Relaxed surfaces of N9B9Na4Se16Mg2Sn6 (P-6m2)

Miller indices refer to the conventional cell with roughly a = 7.6 Å, c = 18.1 Å. A slab's termination, or an adsorbate's site, needn't be the most stable one. Unless it was free, the lattice is the bulk crystal's, which may come from another functional.

A (0001) slab (9 B, 2 Mg, 9 N, 4 Na, 16 Se and 6 Sn atoms), relaxed in r2SCAN+rVV10 with the first 14 atoms held:
46
Lattice="7.575 0 0 -3.7875 6.5601 0 0 0 30.7037" pbc="T T F"
Se 0 2.205 12.099
Se 3.788 2.187 12.13
Se -1.878 5.458 12.099
Se 1.878 5.458 12.099
Na 0 0 14.17
Na 0 4.373 14.17
Se 0 2.205 16.242
Se 3.788 2.187 16.211
Se -1.878 5.458 16.242
Se 1.878 5.458 16.242
Mg 0 0 17.769
Sn 3.788 0.013 17.812
Sn 1.905 3.274 17.812
Sn 5.67 3.274 17.812
Na 3.788 2.187 7.302
Se 1.863 1.075 8.977
Se 5.712 1.075 8.977
Se 0 4.373 8.958
Se 3.788 4.409 8.977
Sn 3.788 0.014 10.532
Sn 1.906 3.273 10.532
Sn 5.669 3.273 10.532
Mg 0 0 10.557
Se 1.849 1.068 19.36
Se 5.726 1.068 19.36
Se 0 4.373 19.397
Se 3.788 4.425 19.36
Na 3.788 2.187 20.945
N 1.261 0.728 23.33
N 3.788 0.731 23.281
N 6.314 0.728 23.33
B 0 1.458 23.304
B 2.516 1.453 23.317
B 5.059 1.453 23.317
N 0 2.916 23.282
N 2.527 2.914 23.281
N 5.048 2.914 23.281
B -1.257 3.648 23.268
B 1.257 3.648 23.268
B 3.788 3.655 23.317
N -1.263 5.102 23.282
N 1.263 5.102 23.282
N 3.788 5.104 23.33
B -2.525 5.831 23.304
B 0 5.825 23.268
B 2.525 5.831 23.304

A (10-10) slab (36 B, 8 Mg, 36 N, 16 Na, 64 Se and 24 Sn atoms), relaxed in r2SCAN+rVV10 with the first 62 atoms held:
184
Lattice="15.15 0 0 0 18.2471 0 0 0 27.2123" pbc="T T F"
B 1.252 0 11.779
B 3.788 0 11.763
B 6.323 0 11.779
B 8.827 0 11.779
B 11.363 0 11.763
B 13.898 0 11.779
Sn 1.905 5.482 12.155
Sn 5.67 5.482 12.155
Sn 9.48 5.482 12.155
Sn 13.245 5.482 12.155
Sn 1.905 12.765 12.155
Sn 5.67 12.765 12.155
Sn 9.48 12.765 12.155
Sn 13.245 12.765 12.155
N 0 0 12.513
N 2.529 0 12.516
N 5.046 0 12.516
N 7.575 0 12.513
N 10.104 0 12.516
N 12.621 0 12.516
Na 3.788 2.363 13.242
Na 11.363 2.363 13.242
Se 0 7.052 13.224
Se 3.788 7.083 13.242
Se 7.575 7.052 13.224
Se 11.363 7.083 13.242
Se 0 11.195 13.224
Se 3.788 11.164 13.242
Se 7.575 11.195 13.224
Se 11.363 11.164 13.242
Na 3.788 15.884 13.242
Na 11.363 15.884 13.242
B 0 0 13.97
B 2.506 0 13.982
B 5.069 0 13.982
B 7.575 0 13.97
B 10.081 0 13.982
B 12.644 0 13.982
Se 1.847 3.933 14.362
Se 5.728 3.933 14.362
Se 9.422 3.933 14.362
Se 13.303 3.933 14.362
Se 1.847 14.314 14.362
Se 5.728 14.314 14.362
Se 9.422 14.314 14.362
Se 13.303 14.314 14.362
N 1.259 0 14.702
N 3.788 0 14.695
N 6.316 0 14.702
N 8.834 0 14.702
N 11.363 0 14.695
N 13.891 0 14.702
Mg 0 5.525 15.429
Sn 3.788 5.482 15.416
Mg 7.575 5.525 15.429
Sn 11.363 5.482 15.416
Na 0 9.124 15.429
Na 7.575 9.124 15.429
Mg 0 12.722 15.429
Mg 7.575 12.722 15.429
Sn 3.788 12.765 15.416
Sn 11.363 12.765 15.416
Se 12.628 3.147 7.013
Se 2.511 3.218 7.078
Se 9.457 14.04 7.094
Se 1.731 13.771 7.221
Se 9.277 3.938 7.29
Se 5.859 4.041 7.357
Se 13.116 15.089 7.693
B 13.794 1.749 8.009
B 1.345 1.776 8.029
B 11.501 1.758 8.036
B 3.646 1.816 8.066
Se 5.757 11.773 8.14
B 8.922 2.2 8.184
B 6.237 2.252 8.226
N 12.648 0.994 8.443
N 2.504 1.032 8.455
N 15.148 1.416 8.452
N 4.991 1.532 8.543
N 10.157 1.47 8.515
N 7.573 1.717 8.588
Mg 11.472 13.388 8.626
Sn 15.127 5.395 8.695
Sn 14.877 13.662 8.687
Mg 11.26 5.192 8.812
Sn 8.034 12.973 8.754
Mg 3.871 5.228 8.874
Sn 7.614 5.316 8.897
Mg 3.294 12.767 8.887
Se 9.462 7.086 8.983
Na 11.557 9.277 8.968
Se 13.357 11.603 9.512
B 12.632 0.35 9.707
B 2.518 0.378 9.714
B 15.147 0.544 9.695
B 5.042 0.637 9.722
B 10.11 0.605 9.711
B 7.575 0.772 9.742
Se 1.978 6.887 9.678
Se 13.151 6.939 9.666
Se 5.695 6.952 9.719
Se 9.525 11.208 9.854
Se 1.878 11.094 10.108
N 3.802 0.179 10.344
N 11.348 0.157 10.342
Se 5.804 10.801 10.269
N 1.246 0.183 10.351
N 13.905 0.178 10.352
N 6.315 0.359 10.355
N 8.832 0.352 10.353
Se 11.485 3.793 10.903
Na 7.975 8.878 10.924
Na 3.613 9.007 10.905
Na 15.012 9.132 10.861
Se 3.848 14.289 10.914
Se 7.555 14.335 10.915
Se 7.481 3.807 10.99
Se 0.001 3.929 10.998
Se 3.8 3.862 11.009
Se 11.295 14.345 11.026
Se 0.035 14.493 11.161
B 1.265 0.003 16.168
B 3.787 0 16.193
B 6.31 0.007 16.169
B 8.84 0.007 16.168
B 11.362 0 16.192
B 13.885 0.003 16.168
Se 1.923 7.14 16.487
Se 5.652 7.132 16.487
Se 9.493 7.142 16.495
Se 13.229 7.136 16.499
Se 1.915 11.127 16.514
Se 5.664 11.128 16.524
Se 9.494 11.128 16.511
Se 13.23 11.128 16.524
N 0 0.007 16.841
N 7.575 0.014 16.841
N 5.053 0.001 16.868
N 10.097 0 16.868
N 2.522 18.245 16.868
N 12.628 18.245 16.868
Se 3.794 14.295 17.622
Se 11.36 14.298 17.631
Se 3.779 3.992 17.655
Se 11.361 3.999 17.661
Se 0.003 3.932 17.893
Se 7.571 3.934 17.894
Se 0.001 14.363 17.876
Se 7.57 14.364 17.87
Na 3.79 9.141 18.207
Na 11.363 9.135 18.202
B 0 0.011 18.312
B 7.575 0.019 18.312
B 2.508 18.239 18.39
B 5.067 18.244 18.391
B 10.082 18.243 18.39
B 12.643 18.24 18.39
Sn 1.844 5.709 18.67
Sn 5.723 5.712 18.674
Sn 9.42 5.72 18.672
Sn 13.297 5.716 18.678
Sn 1.845 12.59 18.668
Sn 5.736 12.591 18.671
Sn 9.428 12.596 18.667
Sn 13.303 12.589 18.672
N 3.788 18.212 19.002
N 11.362 18.213 19
N 1.236 0.007 19.056
N 6.339 0.016 19.056
N 8.81 0.016 19.056
N 13.915 0.008 19.056
Na 0.002 1.736 20.1
Na 7.576 1.735 20.11
Se 3.779 6.683 20.145
Se 0.003 6.896 20.076
Se 7.569 6.907 20.069
Se 0.002 11.436 20.095
Se 7.585 11.444 20.099
Se 3.791 11.645 20.147
Na 0 16.554 20.13
Na 7.575 16.552 20.12
Se 11.353 6.691 20.152
Se 11.365 11.64 20.151

A (10-10) slab (36 B, 8 Mg, 36 N, 16 Na, 64 Se and 24 Sn atoms), relaxed in r2SCAN+rVV10 with the first 62 atoms held:
184
Lattice="15.15 0 0 0 18.2471 0 0 0 27.2123" pbc="T T F"
B 1.252 0 11.779
B 3.788 0 11.763
B 6.323 0 11.779
B 8.827 0 11.779
B 11.363 0 11.763
B 13.898 0 11.779
Sn 1.905 5.482 12.155
Sn 5.67 5.482 12.155
Sn 9.48 5.482 12.155
Sn 13.245 5.482 12.155
Sn 1.905 12.765 12.155
Sn 5.67 12.765 12.155
Sn 9.48 12.765 12.155
Sn 13.245 12.765 12.155
N 0 0 12.513
N 2.529 0 12.516
N 5.046 0 12.516
N 7.575 0 12.513
N 10.104 0 12.516
N 12.621 0 12.516
Na 3.788 2.363 13.242
Na 11.363 2.363 13.242
Se 0 7.052 13.224
Se 3.788 7.083 13.242
Se 7.575 7.052 13.224
Se 11.363 7.083 13.242
Se 0 11.195 13.224
Se 3.788 11.164 13.242
Se 7.575 11.195 13.224
Se 11.363 11.164 13.242
Na 3.788 15.884 13.242
Na 11.363 15.884 13.242
B 0 0 13.97
B 2.506 0 13.982
B 5.069 0 13.982
B 7.575 0 13.97
B 10.081 0 13.982
B 12.644 0 13.982
Se 1.847 3.933 14.362
Se 5.728 3.933 14.362
Se 9.422 3.933 14.362
Se 13.303 3.933 14.362
Se 1.847 14.314 14.362
Se 5.728 14.314 14.362
Se 9.422 14.314 14.362
Se 13.303 14.314 14.362
N 1.259 0 14.702
N 3.788 0 14.695
N 6.316 0 14.702
N 8.834 0 14.702
N 11.363 0 14.695
N 13.891 0 14.702
Mg 0 5.525 15.429
Sn 3.788 5.482 15.416
Mg 7.575 5.525 15.429
Sn 11.363 5.482 15.416
Na 0 9.124 15.429
Na 7.575 9.124 15.429
Mg 0 12.722 15.429
Mg 7.575 12.722 15.429
Sn 3.788 12.765 15.416
Sn 11.363 12.765 15.416
Se 12.629 3.175 7.034
Se 2.512 3.219 7.073
Se 9.465 14.03 7.085
Se 1.737 13.779 7.217
Se 9.278 3.968 7.306
Se 5.863 4.045 7.362
Se 13.133 15.132 7.703
B 1.347 1.781 8.03
B 11.501 1.779 8.046
B 13.797 1.764 8.019
B 3.646 1.819 8.066
Se 5.764 11.784 8.133
B 8.92 2.221 8.195
B 6.236 2.258 8.227
N 12.648 1.012 8.448
N 2.504 1.037 8.456
N -0.001 1.424 8.454
N 4.992 1.535 8.542
N 10.157 1.491 8.523
N 7.574 1.731 8.594
Mg 11.49 13.421 8.615
Sn 15.14 5.4 8.683
Sn 14.884 13.682 8.687
Mg 11.292 5.191 8.807
Sn 8.046 12.969 8.755
Mg 3.866 5.232 8.874
Sn 7.607 5.334 8.91
Mg 3.296 12.772 8.887
Na 11.566 9.295 8.952
Se 9.491 7.063 9.15
Se 13.357 11.621 9.479
Se 13.158 6.94 9.649
B 2.518 0.381 9.715
B 12.632 0.357 9.708
B 15.148 0.548 9.696
B 5.042 0.641 9.722
B 10.109 0.616 9.714
B 7.575 0.78 9.745
Se 1.98 6.893 9.668
Se 5.693 6.966 9.691
Se 9.523 11.197 9.857
Se 1.872 11.1 10.101
N 3.802 0.182 10.344
N 11.348 0.166 10.342
Se 5.79 10.805 10.259
N 1.246 0.186 10.351
N 13.905 0.183 10.352
N 6.316 0.366 10.356
N 8.832 0.36 10.355
Se 11.43 3.823 10.924
Na 3.599 9.018 10.91
Na 15.012 9.143 10.864
Se 3.848 14.292 10.914
Se 7.556 14.334 10.911
Se 7.531 3.828 11.008
Se 3.801 3.85 10.995
Se 15.139 3.926 10.98
Na 7.957 8.923 10.967
Se 11.291 14.35 11.022
Se 0.039 14.499 11.163
B 1.265 0.005 16.168
B 3.787 0.005 16.192
B 6.31 0.007 16.169
B 8.84 0.006 16.168
B 11.363 0.005 16.191
B 13.885 0.005 16.168
Se 1.922 7.138 16.486
Se 5.655 7.132 16.486
Se 9.493 7.139 16.496
Se 13.229 7.136 16.495
Se 1.914 11.125 16.514
Se 5.664 11.127 16.52
Se 9.494 11.127 16.509
Se 13.23 11.126 16.524
N 0 0.006 16.841
N 7.575 0.008 16.841
N 2.522 0.006 16.868
N 5.053 0.008 16.868
N 10.097 0.006 16.868
N 12.628 0.006 16.868
Se 3.781 3.985 17.65
Se 3.796 14.289 17.627
Se 11.357 14.292 17.636
Se 11.362 3.99 17.656
Se 0.001 3.928 17.881
Se 7.572 3.926 17.869
Se 0 14.36 17.868
Se 7.57 14.356 17.888
Na 3.788 9.139 18.204
Na 11.366 9.135 18.203
B 0 0.008 18.312
B 7.575 0.011 18.312
B 2.506 0.008 18.389
B 5.069 0.01 18.389
B 10.081 0.008 18.389
B 12.644 0.007 18.389
Sn 1.845 5.706 18.667
Sn 5.723 5.701 18.669
Sn 9.421 5.706 18.668
Sn 13.298 5.711 18.673
Sn 1.846 12.589 18.668
Sn 5.736 12.578 18.677
Sn 9.427 12.583 18.673
Sn 13.301 12.588 18.672
N 3.788 0.006 19
N 11.363 0.005 18.999
N 1.236 0.009 19.055
N 6.339 0.014 19.055
N 8.811 0.012 19.055
N 13.914 0.009 19.055
Na 0.001 1.739 20.098
Na 7.576 1.746 20.094
Se 3.782 6.682 20.139
Se 11.356 6.685 20.146
Se 0.002 6.885 20.077
Se 7.57 6.868 20.084
Se 0.001 11.444 20.102
Se 7.584 11.413 20.091
Se 3.789 11.633 20.149
Na 0 16.545 20.119
Na 7.574 16.552 20.123
Se 11.366 11.629 20.153

A (11-23) slab (36 B, 8 Mg, 36 N, 16 Na, 64 Se and 24 Sn atoms), relaxed in r2SCAN+rVV10 with the first 74 atoms held:
184
Lattice="13.1203 0 0 6.5601 21.4957 0 0 0 27.3856" pbc="T T F"
Se 5.458 10.496 11.733
Se 12.018 10.512 11.707
B 8.007 18.816 11.713
N 9.474 18.828 11.694
B 12.391 18.826 11.698
N 13.847 18.828 11.694
B 16.771 18.832 11.688
N 18.223 18.826 11.697
Se 4.427 14.153 11.761
Se 10.934 14.184 11.781
Na 2.187 0.004 11.874
Sn 3.274 3.647 11.925
Sn 9.834 3.658 11.906
Na 4.373 7.745 12.233
Na 13.12 7.745 12.233
Sn 16.394 11.843 12.54
Sn 9.834 11.831 12.56
Na 15.307 15.485 12.591
Se 4.427 1.337 12.704
Se 10.934 1.306 12.685
Se 5.458 4.993 12.732
Se 12.018 4.977 12.758
B 5.831 18.159 12.768
N 7.287 18.157 12.771
B 10.211 18.154 12.777
N 11.662 18.159 12.769
B 14.567 18.169 12.753
N 16.034 18.157 12.772
Se 8.747 9.477 13.311
Se 15.325 9.503 13.328
Se 7.627 13.176 13.329
Se 14.187 13.127 13.408
Mg 6.56 2.688 13.545
Sn 13.133 2.651 13.523
B 8.019 17.492 13.84
N 9.476 17.492 13.84
B 12.38 17.492 13.84
N 13.854 17.492 13.84
B 16.786 17.492 13.84
N 18.226 17.492 13.84
Mg 13.12 10.8 14.135
Sn 6.573 10.836 14.158
Se 7.627 0.36 14.272
Se 1.067 0.311 14.351
Se 2.187 4.01 14.369
Se 8.765 3.984 14.353
Se 5.458 8.51 14.922
Se 12.018 8.494 14.948
B 5.831 16.824 14.913
N 7.287 16.826 14.909
B 10.211 16.83 14.903
N 11.662 16.824 14.912
B 14.567 16.814 14.928
N 16.034 16.826 14.909
Se 4.373 12.182 14.996
Se 10.987 12.151 14.976
Sn 9.834 1.644 15.14
Sn 3.274 1.656 15.121
Na 15.307 19.498 15.09
Na 6.56 5.743 15.448
Na 10.934 5.743 15.448
Sn 3.274 9.829 15.775
Sn 9.834 9.841 15.756
Na 8.747 13.483 15.806
Se 12.018 2.991 15.947
Se 10.934 20.799 15.9
Se 17.547 20.831 15.919
Se 5.458 2.975 15.973
N 5.102 16.157 15.984
B 8.007 16.167 15.968
N 9.474 16.155 15.987
B 12.391 16.157 15.983
N 13.847 16.155 15.986
B 16.771 16.152 15.992
Se 14.986 6.508 7.124
Se 9.364 8.094 7.309
N 18.255 21.363 7.322
N 2.943 0.047 7.433
Sn 6.455 14.341 7.364
N 7.333 0.288 7.608
Se 7.387 4.739 7.732
B 17.019 21.236 7.691
B 8.261 21.288 7.696
Se 17.363 15.731 7.802
B 6.079 0.051 7.885
Na 7.971 17.165 7.962
Na 8.561 2.289 8.214
Mg 12.695 15.051 8.151
Se 10.6 16.315 8.166
Se 11.93 12.677 8.282
Se 14.017 8.19 8.447
Se 5.35 12.205 8.392
B 18.933 20.757 8.422
N 7.279 20.692 8.46
B 10.194 20.914 8.507
Sn 9.482 5.993 8.617
Na 7.1 9.502 8.562
N 16.023 20.838 8.551
N 11.653 20.934 8.612
B 14.563 20.936 8.561
Sn 3.493 5.892 9.003
Na 10.955 9.817 8.963
Se 10.924 3.799 9.101
Se 4.336 3.464 9.344
Sn 16.526 13.855 9.376
Sn 9.848 14.07 9.429
Se 12.234 7.17 9.597
Se 5.48 7.288 9.601
B 8.026 20.101 9.578
B 16.777 20.138 9.615
N 18.227 20.123 9.556
N 9.478 20.17 9.586
B 12.401 20.182 9.641
N 13.852 20.182 9.597
Se 7.474 15.137 9.862
Se 15.319 11.52 9.97
Se 8.775 11.622 9.992
Se 14.326 15.361 9.976
Sn 6.622 4.787 10.273
Mg 13.014 4.745 10.367
N 7.286 19.487 10.647
B 10.216 19.461 10.625
N 11.66 19.474 10.64
B 14.579 19.497 10.643
B 18.944 19.486 10.636
N 16.031 19.49 10.651
Mg 6.542 12.755 10.819
Sn 13.142 12.815 10.884
Se 1.04 2.409 10.95
Se 7.635 2.383 11.012
Se 8.778 6.201 11.149
Se 2.126 5.997 11.167
Se 8.742 7.471 16.508
Se 15.337 7.356 16.573
Se 14.214 11.186 16.64
Se 7.599 11.051 16.717
Sn 6.576 0.67 16.803
Mg 13.103 0.703 16.87
B 5.834 15.535 17.033
B 14.591 15.521 17.025
N 16.043 15.481 17.046
N 7.293 15.522 17.059
N 11.668 15.547 17.078
B 10.229 15.601 17.066
Mg 6.504 8.642 17.297
Sn 13.193 8.819 17.421
Se 2.212 1.84 17.696
Se 8.761 1.953 17.712
Se 14.308 19.618 17.692
Se 7.475 19.784 17.842
Se 12.148 6.322 18.121
B 16.749 14.776 18.136
N 13.833 14.904 18.125
Se 5.809 6.207 18.164
N 5.088 14.921 18.156
B 12.372 14.901 18.203
N 9.459 14.983 18.18
Se 10.883 10.076 18.324
B 8.006 15.079 18.278
Sn 9.838 20.881 18.254
Sn 16.526 21.107 18.306
Se 4.537 9.609 18.645
Na 4.387 3.696 18.732
Sn 10.096 7.632 18.685
B 14.813 14.329 18.875
Na 13.643 3.978 19.034
B 10.454 14.509 19.014
Sn 2.885 7.62 19.109
N 16.05 14.01 19.142
B 6.069 14.738 19.093
Se 7.677 5.221 19.187
Na 15.65 11.491 19.24
Se 11.916 1.232 19.299
N 11.696 14.302 19.311
Se 5.367 0.792 19.389
N 7.304 14.84 19.505
Se 10.575 18.657 19.538
Mg 12.68 19.906 19.529
Na 7.948 17.629 19.828
Se 17.349 19.196 19.845
Se 14.065 9.103 19.925
Se 2.742 5.477 20.322
Sn 6.449 20.567 20.318
Se 8.553 6.911 20.578

A (10-11) slab (18 B, 4 Mg, 18 N, 8 Na, 32 Se and 12 Sn atoms), relaxed in r2SCAN+rVV10 with the first 41 atoms held:
92
Lattice="7.575 0 0 3.7875 19.3906 0 0 0 28.9729" pbc="T T F"
Se 7.575 9.026 11.964
Se 3.788 9.061 11.958
Sn 7.575 2.944 12.088
Mg 3.788 2.979 12.114
B 5.04 16.187 12.983
B 7.575 16.192 12.969
B 10.11 16.187 12.983
Na 3.788 6.366 13.332
Se 7.575 0.707 13.621
Se 3.788 0.76 13.583
Na 7.575 13.468 13.561
Se 1.878 4.044 13.668
Se 5.697 4.044 13.668
N 3.788 15.938 13.675
N 6.316 15.937 13.677
N 8.834 15.937 13.677
Se 5.635 11.611 14.084
Se 9.515 11.611 14.084
Mg 3.788 9.753 14.549
Sn 7.575 9.797 14.552
B 3.788 15.445 15.046
Se 1.878 7.943 15.07
Se 5.697 7.943 15.07
B 6.294 15.441 15.057
B 8.856 15.441 15.057
Sn 1.905 1.827 15.193
Sn 5.67 1.827 15.193
Na 7.575 17.916 15.16
Na 7.575 5.626 15.39
N 5.047 15.198 15.734
N 7.575 15.2 15.728
N 10.103 15.198 15.734
Se 7.575 2.943 16.73
Se 5.635 19.014 16.745
Se 9.515 19.014 16.745
Se 3.788 2.966 16.757
Se 3.788 10.529 17.095
B 5.051 14.705 17.105
B 7.575 14.701 17.115
B 10.099 14.705 17.105
Se 7.575 10.545 17.158
Na 7.575 0.076 5.628
Se 7.575 2.84 5.663
Se 3.788 3.374 5.994
Sn 1.815 3.023 7.639
Sn 5.76 3.023 7.639
Se 1.887 0.225 7.793
Se 5.688 0.225 7.793
Se 7.575 4.389 8.919
B 7.575 18.542 9.448
B 5.084 18.615 9.396
B 10.066 18.615 9.396
Se 3.788 3.278 9.596
N 3.788 18.228 9.924
N 6.321 18.142 9.985
N 8.829 18.142 9.985
Se 3.788 12.371 10.452
Se 7.575 12.501 10.647
B 3.788 17.32 11.116
B 6.312 17.257 11.143
B 8.838 17.257 11.143
Sn 5.653 10.954 11.592
Sn 9.497 10.954 11.592
N 7.575 16.83 11.689
N 5.042 16.873 11.696
N 10.108 16.873 11.696
Sn 1.921 8.707 17.717
Sn 5.654 8.707 17.717
N 6.312 14.428 17.744
N 8.838 14.428 17.744
N 3.788 14.456 17.74
Se 3.788 6.719 17.951
Se 7.575 6.833 18.087
Mg 7.575 0.789 18.341
Sn 3.788 0.882 18.365
B 3.788 13.704 19.02
B 6.295 13.68 19.064
B 8.855 13.68 19.064
N 5.03 13.298 19.613
N 10.12 13.298 19.613
N 7.575 13.369 19.596
Na 7.575 3.983 19.758
Se 1.892 1.399 19.994
Se 5.683 1.399 19.994
Se 1.962 9.158 20.367
Se 5.613 9.158 20.367
Sn 3.788 7.099 20.54
Mg 7.575 7.294 20.691
Na 3.788 11.612 20.676
Na 3.788 3.355 21.251
Se 1.891 5.635 21.505
Se 5.684 5.635 21.505

A (10-10) slab (18 B, 4 Mg, 18 N, 8 Na, 32 Se and 12 Sn atoms), relaxed in r2SCAN+rVV10 with the first 36 atoms held:
92
Lattice="7.575 0 0 0 18.2471 0 0 0 27.9403" pbc="T T F"
Se 3.788 3.933 11.73
Se 3.788 14.314 11.73
Se 0 3.896 11.783
Na 0 9.124 11.783
Se 0 14.351 11.783
B 1.252 0 12.506
B 3.788 0 12.491
B 6.323 0 12.506
Sn 1.905 5.482 12.883
Sn 5.67 5.482 12.883
Sn 1.905 12.765 12.883
Sn 5.67 12.765 12.883
N 0 0 13.241
N 2.529 0 13.243
N 5.046 0 13.243
Na 3.788 2.363 13.97
Se 0 7.052 13.952
Se 3.788 7.083 13.97
Se 0 11.195 13.952
Se 3.788 11.164 13.97
Na 3.788 15.884 13.97
B 0 0 14.698
B 2.506 0 14.71
B 5.069 0 14.71
Se 1.847 3.933 15.09
Se 5.728 3.933 15.09
Se 1.847 14.314 15.09
Se 5.728 14.314 15.09
N 1.259 0 15.43
N 3.788 0 15.423
N 6.316 0 15.43
Sn 3.788 5.482 16.144
Sn 3.788 12.765 16.144
Mg 0 5.525 16.157
Na 0 9.124 16.157
Mg 0 12.722 16.157
Se 0 14.911 7.039
Se 1.971 3.763 7.94
Se 5.604 3.763 7.94
Se 1.958 14.844 8.453
Se 5.617 14.844 8.453
B 3.788 2.039 8.879
B 1.33 2.195 8.936
B 6.245 2.195 8.936
N 2.537 1.472 9.321
N 5.038 1.472 9.321
N 0 1.704 9.337
Sn 0 5.489 9.451
Sn 0 12.728 9.46
Mg 3.788 5.27 9.58
Mg 3.788 12.856 9.609
Na 0 16.394 9.795
B 2.532 0.604 10.467
B 5.043 0.604 10.467
B 0 0.79 10.49
Se 1.987 6.983 10.62
Se 5.588 6.983 10.62
Se 1.982 11.202 10.69
Se 5.593 11.202 10.69
N 3.788 0.221 11.078
N 1.248 0.299 11.08
N 6.327 0.299 11.08
Na 3.788 9.104 11.57
B 1.276 18.038 16.877
B 3.788 17.977 16.898
B 6.299 18.038 16.877
Se 1.944 7.199 17.153
Se 5.631 7.199 17.153
Se 1.832 11.311 17.433
Se 5.743 11.311 17.433
N 0 17.983 17.543
N 2.523 17.806 17.565
N 5.052 17.806 17.565
Se 3.788 14.462 18.158
Se 3.788 4.085 18.406
Se 0 4.086 18.647
Na 3.788 9.359 18.895
B 0 17.399 18.854
B 2.563 17.21 18.96
B 5.012 17.21 18.96
Sn 1.835 5.862 19.37
Sn 5.74 5.862 19.37
Sn 1.967 13.022 19.532
Sn 5.608 13.022 19.532
N 1.203 16.982 19.535
N 6.372 16.982 19.535
N 3.788 16.943 19.594
Se 0 15.195 19.787
Se 0 7.176 20.675
Se 3.788 6.801 20.839
Se 3.788 11.71 20.904
Na 0 17.472 21.507
